Relaxed crystal structures

As2O3 (P21/c), relaxed in r2SCAN+D4:
{"group": "P2_1/c", "cell": {"a": 4.54, "b": 12.912, "c": 6.71, "beta": 127.84}, "sites": [["As", "4e", 0.1518, 0.1488, 0.1466], ["As", "4e", 0.2845, 0.0999, 0.7413], ["O", "4e", -0.0013, 0.6008, 0.6565], ["O", "4e", 0.1398, 0.2176, 0.5677], ["O", "4e", 0.3143, 0.6406, 0.4517]]}

TiAs2O7 (C2), relaxed in r2SCAN+D4:
{"group": "C2", "cell": {"a": 6.808, "b": 8.006, "c": 4.735, "beta": 103.46}, "sites": [["Ti", "2a", 0, 0.646, 0], ["As", "4c", 0.2042, 0.002, 0.4054], ["O", "2b", 0, 0.0998, 0.5], ["O", "4c", 0.3811, 0.9782, 0.7128], ["O", "4c", 0.2598, 0.1309, 0.1593], ["O", "4c", 0.1283, 0.8147, 0.2692]]}

As2O3 (P212121), relaxed in r2SCAN+D4:
{"group": "P2_12_12_1", "cell": {"a": 7.909, "b": 4.606, "c": 9.399}, "sites": [["As", "4a", 0.3741, 0.6614, 0.2941], ["As", "4a", 0.9708, 0.1352, 0.3661], ["O", "4a", 0.4357, 0.2864, 0.2908], ["O", "4a", 0.9883, 0.0029, 0.1846], ["O", "4a", 0.7456, 0.1513, 0.369]]}

As2O3 (Pna21), relaxed in r2SCAN+D4:
{"group": "Pna2_1", "cell": {"a": 8.043, "b": 8.913, "c": 4.607}, "sites": [["As", "4a", 0.3764, 0.0513, 0.0799], ["As", "4a", 0.9612, 0.1204, 0.5065], ["O", "4a", 0.4375, 0.0402, 0.7067], ["O", "4a", 0.959, 0.9322, 0.3543], ["O", "4a", 0.745, 0.1184, 0.595]]}

As2O3 (P21/c), relaxed in r2SCAN+D4:
{"group": "P2_1/c", "cell": {"a": 8.483, "b": 4.439, "c": 8.942, "beta": 85.07}, "sites": [["As", "4e", 0.3939, 0.8539, 0.3309], ["As", "4e", 0.9134, 0.2138, 0.3535], ["O", "4e", 0.4365, 0.4664, 0.291], ["O", "4e", 0.9493, 0.0205, 0.1752], ["O", "4e", 0.7461, 0.4205, 0.3045]]}

As2O3 (P-1), relaxed in r2SCAN+D4:
{"group": "P-1", "cell": {"a": 8.2, "b": 4.517, "c": 10.036, "alpha": 75.1, "beta": 74.7, "gamma": 90.57}, "sites": [["As", "2i", 0.3241, 0.6887, 0.3107], ["As", "2i", 0.8586, 0.0503, 0.3731], ["As", "2i", 0.5941, 0.2599, 0.1932], ["As", "2i", 0.0425, 0.6751, 0.1488], ["O", "2i", 0.3832, 0.3238, 0.2842], ["O", "2i", 0.9145, 0.9683, 0.2], ["O", "2i", 0.6684, 0.2116, 0.3513], ["O", "2i", 0.5329, 0.8658, 0.2155], ["O", "2i", 0.9938, 0.3989, 0.3226], ["O", "2i", 0.2401, 0.8174, 0.1584]]}

As2O3 (P-1), relaxed in LDA:
{"group": "P-1", "cell": {"a": 8.101, "b": 4.403, "c": 9.667, "alpha": 78.23, "beta": 71.9, "gamma": 89.05}, "sites": [["As", "2i", 0.3158, 0.6922, 0.3209], ["As", "2i", 0.8763, 0.0521, 0.3709], ["As", "2i", 0.5979, 0.2347, 0.2083], ["As", "2i", 0.0666, 0.6586, 0.1329], ["O", "2i", 0.3782, 0.3036, 0.3095], ["O", "2i", 0.9298, 0.9693, 0.1848], ["O", "2i", 0.674, 0.2042, 0.367], ["O", "2i", 0.5374, 0.8317, 0.2346], ["O", "2i", 1.0056, 0.4092, 0.3163], ["O", "2i", 0.2626, 0.7972, 0.1492]]}

As2O3 (P21/c), relaxed in LDA:
{"group": "P2_1/n", "cell": {"a": 7.831, "b": 4.462, "c": 8.781, "beta": 77.67}, "sites": [["As", "4e", 0.6114, 0.8406, 0.3051], ["As", "4e", 0.1865, 0.3196, 0.3816], ["O", "4e", 0.6684, 0.4506, 0.2865], ["O", "4e", 0.2276, 0.1789, 0.1806], ["O", "4e", 0.9602, 0.3771, 0.3774]]}
